Relaxed structures: In0.3125Al0.6875N/In0.125Al0.875N on In0.3125Al0.6875N(0001)

Each layer is strained to the substrate's lattice, and an alloy is one quasirandom cell.

Bulk In0.125Al0.875N, strained in its (0001) plane (In0.125Al0.875N), relaxed in r2SCAN+rVV10:
{"group": "Cm", "cell": {"a": 11.224, "b": 6.48, "c": 9.97, "beta": 90.0}, "sites": [["Al", "2a", 0.1645, 0.5, 0.1333], ["Al", "2a", 0.1648, 0, 0.6301], ["Al", "2a", 0.1676, 0, 0.1278], ["Al", "2a", 0.333, 0, 0.3786], ["Al", "2a", 0.3346, 0, 0.8788], ["Al", "2a", 0.3357, 0.5, 0.3734], ["Al", "4b", 0.0813, 0.2489, 0.8836], ["Al", "4b", 0.0837, 0.2467, 0.3725], ["Al", "4b", 0.4174, 0.2455, 0.1319], ["Al", "4b", 0.418, 0.2497, 0.6234], ["In", "2a", 0.1632, 0.5, 0.6257], ["In", "2a", 0.3349, 0.5, 0.8837], ["N", "2a", 0.153, 0.5, 0.941], ["N", "2a", 0.1665, 0, 0.4361], ["N", "2a", 0.1668, 0.5, 0.4107], ["N", "2a", 0.1679, 0, 0.9362], ["N", "2a", 0.3321, 0, 0.1884], ["N", "2a", 0.3336, 0, 0.6833], ["N", "2a", 0.3348, 0.5, 0.1807], ["N", "2a", 0.3463, 0.5, 0.6694], ["N", "4b", 0.0756, 0.2299, 0.6923], ["N", "4b", 0.0835, 0.246, 0.1833], ["N", "4b", 0.4184, 0.2484, 0.4308], ["N", "4b", 0.4224, 0.2277, 0.9434]]}

A superlattice of the two layers (35 Al, 13 In and 48 N atoms), relaxed in r2SCAN:
96
Lattice="6.48 0 0 -3.24 5.6118 0 0 0 30.6332" pbc="T T T"
N 3.251 3.576 0.504
N 1.767 0.973 0.568
N 4.715 0.991 0.615
N -0.017 3.746 0.73
Al 3.219 1.879 1.263
In 0.022 1.821 1.364
In -1.68 4.676 1.419
In 1.675 4.654 1.373
N 3.098 1.968 3.223
N 0.133 1.94 3.546
N 1.64 4.522 3.508
N -1.635 4.671 3.579
Al 1.664 0.949 4.019
In 4.799 0.952 4.008
Al 3.23 3.711 4.064
Al 0.016 3.758 4.066
N 1.797 0.869 5.901
N 3.249 3.716 5.991
N 0.017 3.889 5.95
N 4.737 0.86 6.123
Al -1.597 4.688 6.529
In 0.048 1.864 6.56
Al 3.242 1.861 6.606
Al 1.623 4.666 6.593
N -1.629 4.69 8.449
N 3.223 1.872 8.481
N 1.627 4.669 8.5
N 0.002 1.857 8.689
Al 3.246 3.726 9.021
Al -0.011 3.759 9.035
Al 1.645 0.931 9.085
Al 4.823 0.938 9.076
N 3.255 3.598 10.896
N -0.024 3.78 10.865
N 1.757 0.994 10.954
N 4.715 1.015 10.98
Al 3.216 1.897 11.623
In 0.013 1.891 11.669
In -1.644 4.679 11.74
In 1.637 4.66 11.674
N 3.094 1.984 13.559
N 1.622 4.535 13.818
N 0.128 1.973 13.858
N -1.631 4.685 13.901
Al 1.661 0.973 14.333
In 4.798 0.97 14.314
Al 3.221 3.723 14.373
Al 0.011 3.778 14.414
N 1.795 0.892 16.214
N 3.242 3.724 16.294
N 0.011 3.907 16.303
N 4.721 0.884 16.429
Al -1.625 4.713 16.833
In 0.04 1.865 16.876
Al 1.639 4.692 16.894
Al 3.234 1.877 16.95
N -1.763 4.776 18.732
N 1.752 4.749 18.776
N 3.223 1.881 18.865
N 0.003 1.732 18.993
Al 4.856 0.92 19.43
In -0.016 3.789 19.417
Al 3.241 3.767 19.393
Al 1.615 0.923 19.455
N 4.847 0.915 21.336
N 3.245 3.745 21.298
N 1.63 0.911 21.351
N -0.003 3.739 21.539
Al -0.004 1.843 21.913
Al 3.241 1.872 21.863
Al -1.64 4.67 21.933
Al 1.639 4.672 21.92
N 3.238 1.882 23.74
N -0.004 1.851 23.812
N -1.647 4.67 23.798
N 1.642 4.67 23.788
Al 1.645 0.924 24.3
Al 4.829 0.921 24.3
Al 3.235 3.728 24.343
Al -0.001 3.76 24.299
N 1.757 0.866 26.159
N 4.714 0.862 26.158
N 3.233 3.724 26.231
N -0.003 3.885 26.198
In -0.007 1.84 26.771
Al 3.237 1.849 26.788
Al -1.635 4.695 26.757
Al 1.625 4.696 26.768
N -1.765 4.763 28.644
N 3.237 1.86 28.694
N 1.75 4.764 28.663
N -0.008 1.705 28.893
Al 3.239 3.734 29.245
Al 1.639 0.921 29.318
Al 4.829 0.928 29.342
In -0.013 3.773 29.286

A superlattice of the two layers (38 Al, 10 In and 48 N atoms), relaxed in r2SCAN:
96
Lattice="6.48 0 0 -3.24 5.6118 0 0 0 30.6332" pbc="T T T"
N 0.137 1.922 0.739
N 3.112 1.957 0.677
N 1.653 4.518 0.715
N -1.638 4.667 0.774
Al 1.648 0.93 1.319
In 4.839 0.922 1.319
Al 0.021 3.747 1.297
Al 3.234 3.725 1.366
N 1.768 0.856 3.216
N 0.013 3.886 3.217
N 3.243 3.729 3.305
N 4.737 0.853 3.443
In 0.039 1.875 3.902
Al 3.23 1.855 3.912
Al -1.599 4.68 3.856
Al 1.613 4.66 3.92
N 3.217 1.864 5.813
N -1.627 4.677 5.795
N 1.617 4.658 5.844
N -0.003 1.851 6.041
Al 1.643 0.923 6.443
Al 4.817 0.93 6.431
Al 3.241 3.717 6.377
Al -0.014 3.75 6.408
N -0.025 3.772 8.248
N 1.754 0.987 8.328
N 3.251 3.592 8.272
N 4.713 1.006 8.352
Al 3.215 1.889 9.012
In 0.01 1.881 9.065
In -1.645 4.672 9.136
In 1.635 4.654 9.076
N 3.097 1.977 10.973
N 1.623 4.533 11.236
N 0.128 1.968 11.272
N -1.629 4.681 11.317
Al 1.66 0.969 11.765
In 4.801 0.966 11.755
Al 3.222 3.719 11.803
Al 0.012 3.773 11.844
N 1.792 0.89 13.664
N 3.243 3.723 13.746
N 0.012 3.903 13.749
N 4.723 0.882 13.884
Al -1.622 4.711 14.3
In 0.04 1.864 14.351
Al 3.235 1.875 14.415
Al 1.638 4.69 14.363
N -1.758 4.774 16.218
N 3.225 1.88 16.35
N 1.751 4.748 16.262
N 0.005 1.732 16.48
Al 4.859 0.919 16.932
In -0.015 3.787 16.931
Al 3.242 3.768 16.893
Al 1.617 0.923 16.956
N 3.247 3.747 18.819
N 1.632 0.914 18.869
N 4.851 0.918 18.856
N 0 3.741 19.067
Al 3.244 1.873 19.401
Al -0.001 1.844 19.453
Al -1.638 4.674 19.471
Al 1.642 4.676 19.459
N 3.242 1.884 21.295
N 1.646 4.675 21.343
N 0.001 1.854 21.37
N -1.643 4.675 21.353
Al 1.65 0.928 21.876
Al 4.833 0.926 21.876
Al 3.24 3.73 21.915
Al 0.003 3.764 21.866
N 1.764 0.873 23.752
N 4.718 0.869 23.752
N 3.239 3.726 23.822
N 0.002 3.891 23.777
In -0.001 1.85 24.373
Al 3.242 1.854 24.411
Al -1.627 4.698 24.357
Al 1.627 4.699 24.367
N -1.752 4.763 26.255
N 1.749 4.764 26.273
N 3.243 1.864 26.359
N -0.002 1.722 26.505
In -0.007 3.782 26.944
Al 3.244 3.763 26.899
Al 1.622 0.912 26.965
Al 4.859 0.917 26.986
N 3.25 3.743 28.824
N 1.636 0.904 28.877
N 4.853 0.914 28.92
N -0.007 3.742 29.072
Al 3.221 1.883 29.423
Al 0.029 1.854 29.468
Al 1.645 4.641 29.477
Al -1.638 4.669 29.501
